Relaxed structures: Rh(001) on LiNbO3(11−20) (lithium niobate structure)

The metal film is strained to fit the substrate, and the learned potential PET-MAD placed it. DFT then relaxed the substrate's upper half and the film's two nearest planes, with the rest of the film rigid.

The substrate's slab alone (16 Li, 16 Nb and 48 O atoms), relaxed in r2SCAN+rVV10:
80
Lattice="-6.9799 5.4546 0 -8.0101 -5.4546 0 0 0 27.8002" pbc="T T F"
O -12.128 1.416 5.5
O -4.633 1.416 5.5
O -9.131 -0.36 5.59
O -1.636 -0.36 5.59
O -7.332 -2.372 5.725
O -6.816 3.083 5.725
Li -7.872 -4.988 6.167
Li -10.997 0.106 6.216
Li -3.502 0.106 6.216
Li -7.357 0.466 6.167
Nb -5.532 -2.584 6.416
Nb -5.017 2.871 6.416
O -11.084 -1.994 6.51
O -3.589 -1.994 6.51
Nb -9.098 -1.905 6.497
Nb -8.583 3.549 6.497
O -13.32 -0.501 7.259
O -5.825 -0.501 7.259
O -8.891 -3.874 7.388
O -8.376 1.581 7.388
O -5.934 -3.222 8.112
O -8.597 -1.205 8.132
O -5.419 2.232 8.112
O -8.082 4.25 8.132
O -10.86 0.577 8.302
O -3.365 0.577 8.302
Nb -12.874 0.254 8.887
Nb -5.379 0.254 8.887
Nb -9.072 0.672 8.903
Nb -1.577 0.672 8.903
Li -7.661 -2.682 9.07
Li -7.146 2.773 9.07
Li -4.112 -2.791 9.195
Li -3.597 2.664 9.195
O -7.602 -4.854 9.646
O -7.087 0.601 9.646
O -9.742 -3.182 9.889
O -9.227 2.273 9.889
O -12.328 -1.161 9.973
O -4.833 -1.161 9.973
O -9.523 -0.451 10.607
O -2.028 -0.451 10.607
O -12.094 1.546 10.588
O -4.599 1.546 10.588
O -7.318 -2.108 10.934
O -6.803 3.346 10.934
Li -11.361 -0.075 11.333
Li -3.866 -0.075 11.333
Li -14.862 0.057 11.469
Li -7.367 0.057 11.469
Nb -9.32 -2.042 11.612
Nb -8.805 3.413 11.612
Nb -5.61 -2.478 11.676
Nb -5.095 2.976 11.676
O -11.109 -2.153 12.232
O -3.614 -2.153 12.232
O -8.85 -3.921 12.389
O -13.142 -0.487 12.44
O -5.647 -0.487 12.44
O -8.335 1.534 12.389
O -8.651 -1.119 13.12
O -8.136 4.336 13.12
O -6.08 -3.216 13.31
O -5.565 2.238 13.31
O -10.807 0.769 14.044
Nb -8.829 0.846 14.03
O -3.313 0.769 14.044
Nb -1.334 0.846 14.03
Nb -12.757 0.163 14.135
Nb -5.262 0.163 14.135
Li -11.216 -2.595 14.345
Li -10.701 2.86 14.345
Li -7.609 -2.171 14.377
Li -7.094 3.284 14.377
O -7.598 -5.156 14.804
O -7.083 0.298 14.804
O -9.334 -3.063 14.941
O -8.819 2.392 14.941
O -12.337 -1.279 15.057
O -4.842 -1.279 15.057

The strained film alone (44 Rh atoms), relaxed in r2SCAN+rVV10:
44
Lattice="-6.9799 5.4546 0 -8.0101 -5.4546 0 0 0 27.8002" pbc="T T F"
Rh -6.372 -2.6 17.236
Rh -9.004 -1.609 17.236
Rh -2.825 -1.113 17.236
Rh -11.636 -0.617 17.236
Rh -5.457 -0.121 17.236
Rh -14.268 0.375 17.236
Rh -8.088 0.871 17.236
Rh -1.909 1.366 17.236
Rh -10.72 1.862 17.236
Rh -4.541 2.358 17.236
Rh -7.173 3.35 17.236
Rh -8.149 -3.344 19.019
Rh -10.78 -2.352 19.019
Rh -4.601 -1.856 19.019
Rh -7.233 -0.864 19.019
Rh -1.054 -0.368 19.019
Rh -9.865 0.127 19.019
Rh -3.686 0.623 19.019
Rh -12.497 1.119 19.019
Rh -6.318 1.615 19.019
Rh -8.949 2.607 19.019
Rh -5.402 4.094 19.019
Rh -6.375 -2.599 20.875
Rh -9.007 -1.608 20.875
Rh -2.828 -1.112 20.875
Rh -11.639 -0.616 20.875
Rh -5.46 -0.12 20.875
Rh -14.27 0.376 20.875
Rh -8.091 0.872 20.875
Rh -1.912 1.367 20.875
Rh -10.723 1.863 20.875
Rh -4.544 2.359 20.875
Rh -7.176 3.351 20.875
Rh -8.149 -3.343 22.77
Rh -10.78 -2.351 22.77
Rh -4.601 -1.856 22.77
Rh -7.233 -0.864 22.77
Rh -1.054 -0.368 22.77
Rh -9.865 0.128 22.77
Rh -3.686 0.624 22.77
Rh -12.497 1.12 22.77
Rh -6.318 1.615 22.77
Rh -8.949 2.607 22.77
Rh -5.402 4.095 22.77
